Relaxed structures from a DFT study of an O vacancy holding one H in amorphous In-Ga-Zn oxide (In:Ga:Zn = 2:1:1)

They can include metastable forms and reference structures, such as a clean host or a free molecule. Learned potentials proposed many of the starting structures, and made any amorphous part.

A periodic cell (Ga18HIn36O98Zn18, charge +1), relaxed in HSE06:
171
Lattice="12.999 0 0 0 12.999 0 0 0 12.999" pbc="T T T"
In 7.479 9.359 0.012
Zn 0.836 1.101 0.094
In 6.528 0.444 0.193
In 10.28 4.605 0.344
O 9.528 9.519 0.347
O 0.702 10.29 0.434
O 7.85 11.797 0.38
In 0.543 4.694 0.74
O 8.339 4.973 0.714
In 3.505 2.563 0.753
O 10.828 12.26 0.827
In 6.577 3.706 0.866
In 2.368 11.722 0.852
In 10.539 1.283 0.968
In 0.009 8.172 1.035
O 4.617 4.363 1.127
O 5.329 1.605 1.376
O 11.754 3.302 1.41
O 12.25 6.205 1.469
Ga 7.982 6.644 1.576
O 8.502 0.984 1.742
Zn 3.711 8.074 1.678
O 0.727 12.874 1.676
Zn 5.458 10.736 1.775
In 12.31 11.226 1.843
O 1.854 7.745 1.928
O 3.828 11.825 2.241
Ga 8.316 12.135 2.175
O 9.646 6.908 2.311
O 7.549 8.833 2.303
O 11.788 9.236 2.259
In 9.702 9.071 2.388
O 1.574 4.804 2.624
O 2.941 2.116 2.837
O 7.392 3.726 2.83
O 6.584 6.42 2.797
O 6.587 11.969 2.806
O 4.76 9.136 2.881
O 11.018 1.274 3.041
Zn 4.735 0.694 3.053
O 9.556 11.167 3.106
Zn 1.431 0.846 3.203
Ga 11.88 2.895 3.229
In 11.281 6.215 3.335
Ga 1.652 6.556 3.308
Ga 6.251 8.188 3.485
In 8.146 1.973 3.552
Ga 2.155 3.539 3.909
Zn 3.718 10.839 3.923
O 11.104 4.304 4.035
Ga 7.049 5.078 3.998
O 12.462 11.26 4.016
O 0.483 2.457 4.067
O 0.049 6.864 4.173
O 6.218 1.427 4.3
In 10.815 12.701 4.411
O 9.883 8.77 4.542
O 8.663 0.159 4.64
H 4.736 4.781 4.635
O 2.958 6.696 4.56
O 1.94 12.783 4.663
O 4.519 12.397 4.83
O 2.591 9.717 4.922
Zn 8.919 10.462 4.946
O 5.561 4.463 5.02
Zn 11.533 9.722 5.014
In 6.58 12.373 4.988
O 9.135 2.805 5.213
O 5.826 7.784 5.232
O 8.163 5.78 5.263
O 7.091 10.364 5.344
In 1.114 11.074 5.445
Zn 5.553 2.589 5.672
Zn 2.493 5.226 5.832
O 10.926 6.367 5.822
Zn 9.251 7.409 5.775
In 3.735 8.173 5.872
O 10.427 11.209 5.917
Ga 3.205 0.168 5.986
Zn 0.105 1.958 5.994
In 10.266 4.356 6.006
Ga 12.677 6.985 5.979
O 11.752 0.573 6.074
O 12.686 8.786 6.241
In 8.577 1.295 6.459
Zn 6.735 6.538 6.479
O 4.323 1.479 6.788
Ga 6.721 9.486 6.897
O 1.637 1.287 6.962
O 0.845 5.968 6.98
O 7.14 12.795 7.044
O 6.949 2.469 7.119
O 12.001 3.33 7.081
O 3.625 6.249 7.133
O 2.719 11.781 7.124
O 7.98 8.085 7.216
O 4.962 9.246 7.307
O 0.056 11.358 7.256
Ga 11.309 12.155 7.329
O 9.115 4.461 7.749
O 2.378 8.856 7.798
Zn 0.523 9.492 7.831
O 9.846 0.527 7.86
O 6.29 5.347 7.887
Zn 2.952 2.262 8.008
Ga 7.377 3.916 8.137
Zn 11.299 1.899 8.239
In 5.81 0.926 8.353
In 1.269 12.802 8.444
In 0.114 4.636 8.476
O 7.34 10.351 8.515
In 3.673 10.451 8.47
In 4.441 4.813 8.563
In 2.337 6.985 8.616
O 10.387 11.002 8.647
O 2.506 4.01 8.689
In 8.558 12.08 8.669
O 12.251 0.267 9.034
O 5.204 2.875 9.145
O 11.294 5.425 9.196
O 4.803 12.149 9.176
In 8.372 8.71 9.371
Ga 9.695 4.492 9.522
O 12.961 9.291 9.619
O 2.544 1.177 9.725
O 7.357 0.39 9.779
O 10.388 2.722 9.8
O 0.846 6.276 9.805
Ga 11.282 9.906 9.81
O 2.024 11.402 9.839
O 0.307 3.163 9.942
O 7.888 3.617 9.899
Zn 5.348 7.629 9.902
O 3.989 6.307 9.996
O 10.286 8.386 10.053
O 7.172 7.255 10.151
O 4.869 9.486 10.264
In 6.235 11.207 10.499
In 2.193 3.046 10.716
Ga 11.585 12.861 10.704
In 8.642 1.829 10.846
In 11.389 6.693 10.797
Zn 5.861 3.245 10.93
In 3.455 12.684 10.939
O 8.037 10.246 11.047
O 9.755 12.979 10.995
O 9.434 5.601 11.12
O 2.388 8.451 11.11
O 11.696 11.07 11.233
In 11.826 2.948 11.309
In 1.062 10.084 11.257
Ga 1.402 6.949 11.43
Ga 7.666 6.088 11.544
O 3.934 3.39 11.71
O 5.369 12.596 11.76
O 6.199 5.004 11.858
O 12.283 1.019 11.977
O 12.782 7.733 12
Ga 4.054 9.196 11.969
O 11.937 4.878 12.114
O 3.04 10.777 12.156
O 7.039 2.258 12.26
In 9.686 11.287 12.311
In 4.168 5.531 12.411
O 9.966 2.629 12.485
O 2.021 5.633 12.491
O 2.7 0.549 12.757
O 1.442 2.945 12.946
O 7.588 7.318 12.921
O 4.282 7.581 12.928
O 5.538 9.988 12.992

A periodic cell (Ga18HIn36O98Zn18, charge +1), relaxed in r2SCAN:
171
Lattice="12.999 0 0 0 12.999 0 0 0 12.999" pbc="T T T"
O 5.577 10 0.024
In 6.608 0.449 0.184
Zn 0.835 1.143 0.162
In 10.142 4.732 0.265
O 9.582 9.474 0.329
O 7.893 11.754 0.367
O 0.717 10.351 0.521
In 3.475 2.586 0.641
In 0.524 4.743 0.743
O 10.798 12.266 0.844
In 10.561 1.328 0.935
In 6.494 3.697 0.861
In 2.433 11.774 0.943
O 8.257 4.885 0.952
O 4.531 4.39 1.091
In 0.092 8.248 1.123
O 5.359 1.664 1.288
O 11.79 3.364 1.373
O 12.358 6.306 1.532
O 8.493 0.984 1.714
Ga 7.936 6.624 1.674
Zn 3.8 7.985 1.762
Zn 5.516 10.783 1.763
O 0.785 12.934 1.754
In 12.324 11.303 1.867
O 1.927 7.78 1.988
Ga 8.418 12.11 2.14
O 9.713 6.84 2.197
O 7.608 8.748 2.328
In 9.75 9.018 2.36
O 11.856 9.29 2.431
O 3.886 11.913 2.408
O 1.599 4.787 2.614
O 2.945 2.044 2.724
O 6.687 11.921 2.787
Zn 4.65 0.83 2.914
O 7.031 3.634 2.933
O 6.531 6.436 2.913
O 4.849 9.16 2.891
O 11.118 1.273 2.986
O 9.633 11.148 3.117
Ga 11.945 2.923 3.175
Zn 1.469 0.824 3.338
Ga 1.724 6.53 3.336
In 11.325 6.213 3.363
In 7.964 1.938 3.521
Ga 6.317 8.22 3.589
Ga 2.301 3.524 3.833
Zn 3.835 10.583 3.902
O 12.611 11.386 4.019
O 0.541 2.491 4.095
O 11.134 4.277 4.051
Ga 6.836 5.023 4.104
O 0.139 6.828 4.227
O 5.982 1.24 4.319
O 3.238 6.77 4.339
In 10.821 12.729 4.37
O 9.976 8.704 4.494
O 8.647 0.183 4.585
Zn 11.69 9.694 4.731
In 6.683 12.232 4.937
O 2.122 12.972 4.935
O 2.546 9.675 4.953
Zn 9.043 10.366 5
O 9.017 2.818 5.133
O 8.167 5.747 5.233
O 5.503 4.497 5.286
Zn 3.592 5.07 5.283
O 7.22 10.208 5.328
O 4.75 11.632 5.263
O 5.877 7.872 5.37
In 1.178 11.135 5.498
Zn 5.51 2.6 5.634
O 10.914 6.386 5.749
Zn 9.252 7.427 5.768
Zn 12.837 2.204 5.94
In 10.077 4.426 5.927
O 10.517 11.212 5.854
O 11.741 0.616 6.036
Ga 12.654 7.037 5.994
In 3.693 8.13 5.953
Ga 3.634 12.794 6.046
H 1.656 0.966 6.227
O 12.69 8.862 6.166
In 8.604 1.304 6.436
Zn 6.755 6.434 6.506
O 4.305 1.353 6.788
Ga 6.699 9.321 6.855
O 1.378 1.465 7.041
O 3.611 6.188 7.002
O 7.191 12.76 7.002
O 6.92 2.415 7.099
O 11.82 3.393 7.099
O 0.663 6.119 7.177
O 8.039 7.994 7.235
O 0.07 11.414 7.294
O 2.694 11.77 7.258
Ga 11.316 12.173 7.289
O 5.024 8.952 7.619
O 9.045 4.445 7.754
O 2.362 8.816 7.786
Zn 0.499 9.485 7.794
O 9.862 0.523 7.857
Zn 3.015 2.236 8.012
O 6.303 5.39 8.017
Ga 7.31 3.876 8.119
Zn 11.257 1.929 8.305
In 5.844 0.89 8.351
In 12.959 4.662 8.475
In 4.4 4.834 8.529
In 2.202 6.86 8.504
O 7.328 10.294 8.468
In 1.239 12.807 8.541
In 3.639 10.378 8.604
O 10.411 10.996 8.607
In 8.55 12.016 8.582
O 2.468 3.997 8.668
O 12.241 0.326 9.086
O 5.138 2.841 9.08
O 11.169 5.482 9.212
O 4.792 12.152 9.173
In 8.39 8.685 9.365
Zn 5.259 7.789 9.489
Ga 9.601 4.521 9.554
O 12.979 9.28 9.592
O 2.515 1.176 9.705
O 7.376 0.308 9.774
O 10.354 2.765 9.837
Ga 11.307 9.924 9.784
O 0.218 3.164 9.906
O 7.809 3.56 9.879
O 0.741 6.299 9.91
O 3.919 6.407 9.876
O 2.007 11.396 9.929
O 10.311 8.409 10.094
O 7.036 7.369 10.159
O 4.845 9.566 10.318
In 6.269 11.227 10.494
In 2.133 3.092 10.667
In 8.637 1.814 10.839
In 11.526 6.766 10.77
Ga 11.603 12.901 10.756
Zn 5.849 3.241 10.872
O 8.078 10.236 11.037
In 3.468 12.688 10.974
O 9.779 12.998 11.043
O 9.307 5.583 11.177
O 2.425 8.522 11.16
O 11.753 11.085 11.228
In 1.015 10.084 11.334
In 11.806 3.015 11.37
Ga 7.54 6.163 11.483
Ga 1.451 7.021 11.457
O 3.918 3.405 11.627
O 6.16 4.994 11.827
O 5.389 12.605 11.784
O 12.853 7.889 12.049
Ga 4.079 9.206 12.021
O 12.254 1.06 12.067
O 11.886 4.995 12.127
O 7.032 2.263 12.211
O 3.072 10.81 12.257
In 9.711 11.255 12.286
In 4.16 5.573 12.36
O 9.935 2.698 12.492
O 2.024 5.661 12.489
O 2.707 0.591 12.782
O 1.382 2.986 12.853
O 7.57 7.258 12.971
O 4.319 7.589 12.974
In 7.507 9.31 12.994

A periodic cell (Ga18HIn36O98Zn18, charge +1), relaxed in HSE06:
171
Lattice="12.999 0 0 0 12.999 0 0 0 12.999" pbc="T T T"
In 7.495 9.306 0.004
O 5.58 9.997 0.021
In 6.591 0.462 0.152
Zn 0.848 1.131 0.15
In 10.176 4.619 0.312
O 9.536 9.512 0.354
O 7.886 11.817 0.374
O 0.73 10.343 0.48
In 3.481 2.581 0.625
In 0.537 4.739 0.729
O 10.837 12.265 0.832
In 6.508 3.713 0.872
O 8.298 4.888 0.947
In 2.44 11.772 0.916
In 10.55 1.297 0.969
O 4.54 4.373 1.067
In 0.066 8.216 1.076
O 5.356 1.658 1.268
O 11.768 3.354 1.392
O 12.337 6.273 1.516
Ga 7.973 6.623 1.679
O 0.801 12.905 1.746
O 8.515 0.998 1.76
Zn 3.757 7.978 1.755
Zn 5.512 10.767 1.772
In 12.343 11.276 1.853
O 1.884 7.77 1.977
Ga 8.384 12.131 2.158
O 9.705 6.879 2.279
O 7.601 8.768 2.343
O 11.835 9.287 2.321
In 9.747 9.042 2.378
O 3.87 11.896 2.386
O 1.585 4.793 2.603
O 2.943 2.04 2.702
O 6.666 11.924 2.805
Zn 4.661 0.816 2.895
O 7.064 3.644 2.922
O 6.553 6.427 2.894
O 4.829 9.145 2.881
O 11.15 1.253 2.994
O 9.619 11.174 3.113
Ga 11.937 2.916 3.19
Zn 1.472 0.827 3.327
Ga 1.698 6.532 3.334
In 11.331 6.189 3.351
In 7.96 1.943 3.54
Ga 6.3 8.201 3.565
Ga 2.301 3.523 3.811
Zn 3.839 10.585 3.901
O 12.591 11.343 4.022
O 0.54 2.496 4.091
O 11.125 4.272 4.057
Ga 6.838 5.026 4.098
O 0.114 6.823 4.223
O 5.987 1.255 4.308
O 3.206 6.788 4.338
In 10.82 12.725 4.373
O 9.966 8.751 4.514
O 8.641 0.182 4.601
Zn 11.638 9.737 4.883
O 2.106 12.973 4.941
O 2.559 9.693 4.982
Zn 9.013 10.407 4.973
In 6.671 12.257 4.952
O 9.037 2.801 5.127
O 8.164 5.747 5.231
O 4.735 11.686 5.229
O 5.5 4.492 5.257
Zn 3.595 5.084 5.269
O 5.875 7.874 5.348
O 7.205 10.254 5.366
In 1.176 11.14 5.481
Zn 5.52 2.603 5.638
O 10.899 6.374 5.756
Zn 9.252 7.436 5.757
Zn 12.826 2.214 5.944
In 10.046 4.429 5.928
In 3.708 8.133 5.946
O 10.498 11.23 5.87
O 11.739 0.613 6.028
Ga 12.641 7.011 5.994
Ga 3.62 12.806 6.054
H 1.619 0.926 6.21
O 12.678 8.822 6.218
In 8.609 1.305 6.438
Zn 6.771 6.447 6.51
O 4.309 1.353 6.804
Ga 6.71 9.344 6.87
O 1.358 1.429 7.024
O 3.639 6.197 6.993
O 7.195 12.769 7.013
O 6.936 2.407 7.081
O 11.817 3.403 7.111
O 0.67 6.076 7.146
O 8.034 8.013 7.237
O 0.078 11.407 7.27
O 2.701 11.775 7.267
Ga 11.324 12.185 7.298
O 5.031 8.979 7.599
O 9.863 0.53 7.85
O 9.032 4.387 7.754
O 2.383 8.805 7.803
Zn 0.524 9.478 7.812
Zn 2.966 2.222 7.955
O 6.324 5.383 8.009
Ga 7.277 3.836 8.169
Zn 11.256 1.929 8.303
In 5.861 0.895 8.354
In 12.905 4.709 8.491
In 4.435 4.843 8.534
In 2.224 6.832 8.459
O 7.342 10.308 8.488
In 1.239 12.79 8.538
In 3.654 10.382 8.587
O 10.413 11.015 8.618
In 8.555 12.033 8.586
O 2.558 3.962 8.659
O 12.246 0.307 9.077
O 5.305 2.897 9.082
O 11.14 5.516 9.235
O 4.811 12.148 9.165
In 8.378 8.701 9.374
Ga 9.601 4.505 9.542
Zn 5.266 7.788 9.503
O 12.988 9.344 9.614
O 2.527 1.174 9.685
O 7.396 0.334 9.766
O 10.38 2.764 9.85
O 0.8 6.27 9.846
Ga 11.3 9.93 9.798
O 0.246 3.212 9.898
O 7.869 3.583 9.918
O 3.934 6.408 9.857
O 2.026 11.408 9.925
O 10.287 8.427 10.09
O 7.049 7.378 10.173
O 4.826 9.561 10.314
In 6.259 11.213 10.492
In 2.155 3.093 10.635
Ga 11.593 12.885 10.748
In 8.655 1.814 10.847
Zn 5.872 3.263 10.911
In 11.347 6.73 10.868
In 3.476 12.691 10.956
O 9.777 0.004 11.051
O 8.051 10.245 11.06
O 9.328 5.616 11.181
O 2.382 8.511 11.231
O 11.709 11.084 11.241
In 1.043 10.107 11.323
In 11.838 2.981 11.355
Ga 1.393 6.997 11.413
Ga 7.555 6.176 11.501
O 3.916 3.411 11.616
O 5.394 12.614 11.751
O 6.169 5.017 11.855
O 12.299 1.045 12.018
O 12.776 7.793 12.026
Ga 4.068 9.198 12.021
O 11.867 4.934 12.136
O 7.058 2.277 12.233
O 3.091 10.819 12.241
In 9.694 11.275 12.305
In 4.147 5.576 12.366
O 9.964 2.637 12.501
O 2.013 5.671 12.474
O 2.718 0.586 12.762
O 1.393 2.982 12.856
O 7.601 7.265 12.987
O 4.322 7.585 12.976

A periodic cell (Ga18HIn36O98Zn18, charge +1), relaxed in r2SCAN:
171
Lattice="12.999 0 0 0 12.999 0 0 0 12.999" pbc="T T T"
O 5.492 10.035 0.033
Zn 0.769 1.164 0.081
In 7.436 9.363 0.062
In 6.514 0.388 0.326
O 9.554 9.443 0.322
In 10.193 4.696 0.388
O 7.838 11.698 0.376
In 3.615 2.436 0.501
O 0.706 10.245 0.482
O 8.207 4.994 0.656
In 0.523 4.695 0.762
O 10.698 12.2 0.805
In 10.547 1.26 0.895
In 6.549 3.709 0.926
In 2.34 11.776 0.876
O 4.548 4.275 1.092
In 0.147 8.162 1.134
O 11.75 3.382 1.429
O 5.248 1.542 1.505
O 12.426 6.237 1.622
Ga 7.923 6.646 1.619
O 0.628 12.895 1.58
O 8.483 0.907 1.704
In 12.229 11.181 1.719
Zn 3.783 8.025 1.756
H 2.292 2.233 1.877
Zn 5.416 10.707 1.859
O 1.955 7.615 2.01
O 9.74 6.72 2.11
O 3.829 11.84 2.226
Ga 8.368 12.042 2.154
In 9.75 8.947 2.33
O 7.617 8.654 2.351
O 11.864 9.196 2.437
O 1.658 4.618 2.753
O 6.645 11.889 2.812
O 7.446 3.697 2.851
O 6.58 6.325 2.884
O 4.843 9.087 2.927
O 11.046 1.248 2.969
O 9.593 11.055 3.085
Ga 11.841 2.906 3.22
Zn 4.733 0.814 3.265
Ga 2.168 2.963 3.399
In 11.315 6.24 3.415
Ga 1.734 6.402 3.389
Zn 0.612 0.313 3.486
In 8.193 1.919 3.532
Ga 6.267 8.102 3.572
O 12.536 11.489 3.841
Zn 3.564 11.028 3.947
O 0.463 2.275 3.985
O 11.175 4.31 4.109
Ga 7.07 4.984 4.104
O 0.154 6.791 4.237
O 3.458 2.095 4.322
O 6.35 1.371 4.381
In 10.755 12.664 4.368
O 3.137 6.762 4.481
O 9.981 8.646 4.462
O 1.982 12.588 4.536
O 8.698 0.085 4.628
Zn 11.673 9.7 4.689
O 2.596 9.705 4.861
Zn 9.001 10.338 4.945
O 4.549 12.442 4.854
In 6.617 12.286 4.987
O 5.651 4.406 5.142
O 9.221 2.742 5.17
O 8.289 5.751 5.292
O 5.787 7.579 5.293
O 7.163 10.247 5.309
Zn 4.315 5.639 5.36
Zn 5.411 2.553 5.588
In 1.174 11 5.606
Ga 3.143 0.389 5.82
O 10.981 6.414 5.848
Zn 9.317 7.446 5.834
O 10.55 11.089 5.825
In 3.723 8.316 5.936
O 11.847 0.489 5.963
Zn 0.011 2.03 6.029
In 10.168 4.399 6.016
Ga 12.731 7.078 5.995
O 12.819 8.927 6.075
In 8.568 1.279 6.445
Zn 6.887 6.519 6.592
O 1.632 1.369 6.839
O 4.334 1.472 6.877
Ga 6.787 9.569 6.966
O 6.957 2.405 7.124
O 11.927 3.349 7.058
O 2.712 11.884 7.056
O 7.194 12.71 7.057
O 0.749 6.192 7.188
O 3.822 6.395 7.163
O 8.027 8.112 7.242
O 4.993 9.447 7.233
O 0.053 11.355 7.344
Ga 11.312 12.133 7.261
O 9.925 0.518 7.805
O 9.076 4.365 7.802
O 2.389 8.87 7.785
Zn 0.501 9.452 7.838
Zn 2.948 2.331 7.943
O 6.367 5.36 7.979
Ga 7.308 3.813 8.221
In 5.822 0.912 8.324
Zn 11.317 1.964 8.351
In 12.973 4.729 8.444
In 1.28 12.87 8.4
In 2.284 6.914 8.547
In 3.645 10.528 8.456
In 4.486 4.868 8.619
O 7.372 10.377 8.578
O 10.411 10.988 8.606
O 2.537 4.068 8.65
In 8.615 12.128 8.743
O 12.277 0.319 9.049
O 5.329 2.949 9.139
O 11.193 5.511 9.219
O 4.789 12.184 9.209
In 8.346 8.7 9.449
Ga 9.649 4.5 9.585
O 12.949 9.185 9.603
O 2.521 1.217 9.66
O 0.172 3.126 9.748
O 7.333 0.405 9.817
Ga 11.301 9.901 9.773
O 1.997 11.411 9.803
O 10.389 2.741 9.897
O 0.869 6.209 9.905
O 7.881 3.617 9.997
Zn 5.281 7.657 10.001
O 3.931 6.321 10.065
O 10.268 8.432 10.134
O 7.109 7.258 10.195
O 4.843 9.53 10.292
In 6.218 11.257 10.548
In 2.072 3.115 10.582
Ga 11.579 12.867 10.682
In 8.63 1.838 10.926
In 11.378 6.739 10.867
In 3.427 12.712 10.909
O 9.722 12.906 10.9
Zn 5.87 3.237 10.957
O 8.006 10.226 11.089
O 9.387 5.639 11.176
O 2.384 8.485 11.178
O 11.764 11.064 11.206
In 1.023 10.089 11.253
In 11.911 3.02 11.393
Ga 1.408 6.97 11.479
O 3.841 3.379 11.619
Ga 7.612 6.078 11.6
O 6.124 5 11.846
O 5.331 12.659 11.818
Ga 4.021 9.24 12.017
O 12.127 0.992 12.051
O 12.803 7.795 12.07
O 11.866 4.995 12.171
O 2.991 10.85 12.155
In 9.657 11.214 12.243
O 6.96 2.229 12.344
In 4.134 5.555 12.4
O 9.923 2.686 12.532
O 0.99 3.012 12.533
O 2.014 5.669 12.594
O 2.637 0.626 12.706
O 7.482 7.325 12.961
O 4.295 7.602 12.957

A periodic cell (Ga18HIn36O98Zn18, charge +1), relaxed in HSE06:
171
Lattice="12.999 0 0 0 12.999 0 0 0 12.999" pbc="T T T"
O 5.509 10.029 0.05
Zn 0.801 1.134 0.063
In 7.427 9.338 0.066
In 6.46 0.392 0.272
In 10.177 4.543 0.283
O 9.489 9.51 0.369
O 0.72 10.234 0.444
O 7.846 11.826 0.387
In 3.626 2.44 0.492
In 0.534 4.688 0.715
O 8.298 4.966 0.8
O 10.765 12.197 0.787
In 6.57 3.753 0.917
In 2.353 11.759 0.853
In 10.614 1.235 0.951
O 4.565 4.27 1.06
In 0.123 8.144 1.087
O 11.733 3.312 1.418
O 5.223 1.5 1.484
O 12.425 6.201 1.571
O 0.664 12.853 1.574
Ga 7.985 6.658 1.662
Zn 3.758 8.021 1.725
In 12.261 11.158 1.734
O 8.626 0.96 1.818
H 2.299 2.25 1.861
Zn 5.432 10.694 1.889
O 1.926 7.624 1.988
O 3.814 11.792 2.212
Ga 8.359 12.109 2.179
O 9.729 6.852 2.26
O 11.838 9.189 2.322
O 7.592 8.687 2.363
In 9.734 9.014 2.38
O 1.679 4.647 2.708
O 6.645 11.911 2.833
O 7.326 3.68 2.885
O 6.591 6.337 2.872
O 4.814 9.067 2.917
O 11.33 1.135 2.984
O 9.588 11.111 3.098
Ga 11.891 2.899 3.219
Zn 4.721 0.825 3.263
Ga 2.201 3.013 3.387
In 11.33 6.184 3.353
Ga 1.712 6.422 3.37
Zn 0.557 0.369 3.458
In 8.141 1.95 3.571
Ga 6.243 8.098 3.554
Zn 3.535 11.039 3.941
O 12.518 11.412 3.898
O 0.519 2.358 4.013
O 11.145 4.279 4.073
Ga 7.02 5.004 4.111
O 0.12 6.761 4.215
O 3.498 2.162 4.3
O 6.329 1.365 4.402
In 10.754 12.671 4.403
O 3.074 6.784 4.511
O 9.937 8.745 4.523
O 1.941 12.657 4.529
O 8.697 0.103 4.65
O 4.521 12.454 4.844
O 2.569 9.742 4.891
Zn 11.602 9.741 4.871
Zn 8.955 10.419 4.953
In 6.586 12.308 5.003
O 9.232 2.728 5.17
O 5.616 4.435 5.168
O 8.251 5.75 5.297
O 5.758 7.586 5.279
O 7.127 10.292 5.34
Zn 4.275 5.664 5.36
Zn 5.353 2.569 5.56
In 1.133 11.055 5.557
Ga 3.131 0.375 5.836
O 10.949 6.387 5.827
Zn 9.293 7.439 5.791
In 3.709 8.342 5.929
O 10.5 11.15 5.888
O 11.849 0.508 5.988
Zn 0.029 2.046 6.028
In 10.153 4.394 5.999
Ga 12.697 7.036 5.975
O 12.78 8.867 6.127
In 8.557 1.28 6.449
Zn 6.866 6.528 6.601
O 1.631 1.362 6.855
O 4.33 1.463 6.879
Ga 6.773 9.578 6.976
O 2.695 11.884 7.048
O 6.955 2.403 7.114
O 11.918 3.358 7.054
O 7.186 12.717 7.063
O 0.73 6.137 7.15
O 3.848 6.396 7.175
O 8 8.125 7.247
O 4.979 9.45 7.234
O 0.054 11.344 7.317
Ga 11.324 12.162 7.303
O 9.903 0.531 7.811
O 9.086 4.326 7.798
O 2.399 8.846 7.792
Zn 0.519 9.45 7.836
Zn 2.947 2.317 7.946
O 6.392 5.357 8.004
Ga 7.31 3.794 8.224
In 5.83 0.914 8.315
Zn 11.294 1.957 8.319
In 12.93 4.738 8.443
In 3.634 10.537 8.434
In 1.275 12.862 8.393
In 2.281 6.867 8.478
In 4.52 4.867 8.637
O 7.374 10.384 8.586
O 10.409 10.999 8.636
O 2.604 4.058 8.654
In 8.614 12.129 8.734
O 12.263 0.291 9.021
O 5.379 2.952 9.147
O 11.174 5.518 9.239
O 4.79 12.176 9.184
In 8.347 8.722 9.447
Ga 9.656 4.462 9.577
O 12.956 9.222 9.611
O 2.512 1.209 9.666
O 0.218 3.153 9.729
O 7.342 0.402 9.805
Ga 11.295 9.892 9.793
O 2.004 11.414 9.788
O 10.421 2.73 9.898
O 0.907 6.204 9.851
O 7.914 3.578 9.993
Zn 5.273 7.665 9.995
O 3.965 6.299 10.083
O 10.256 8.419 10.129
O 7.114 7.295 10.213
O 4.842 9.53 10.295
In 6.213 11.244 10.517
In 2.106 3.122 10.568
Ga 11.576 12.834 10.668
In 8.648 1.802 10.92
In 11.322 6.713 10.897
In 3.427 12.708 10.889
O 9.726 12.896 10.894
Zn 5.905 3.239 10.969
O 7.986 10.236 11.109
O 9.374 5.596 11.199
O 2.371 8.489 11.224
In 1.042 10.099 11.241
O 11.74 11.05 11.215
In 11.965 2.959 11.354
Ga 1.407 6.958 11.433
O 3.861 3.376 11.614
Ga 7.616 6.115 11.584
O 5.328 12.648 11.763
O 6.177 4.998 11.892
O 12.192 0.96 11.995
O 12.779 7.716 12.044
Ga 4.03 9.246 12.015
O 11.856 4.919 12.141
O 3.009 10.857 12.133
In 9.635 11.25 12.273
O 6.983 2.234 12.369
In 4.145 5.553 12.382
O 9.949 2.572 12.512
O 1.012 2.999 12.522
O 2.021 5.658 12.548
O 2.667 0.618 12.699
O 4.316 7.596 12.939
O 7.561 7.303 12.987
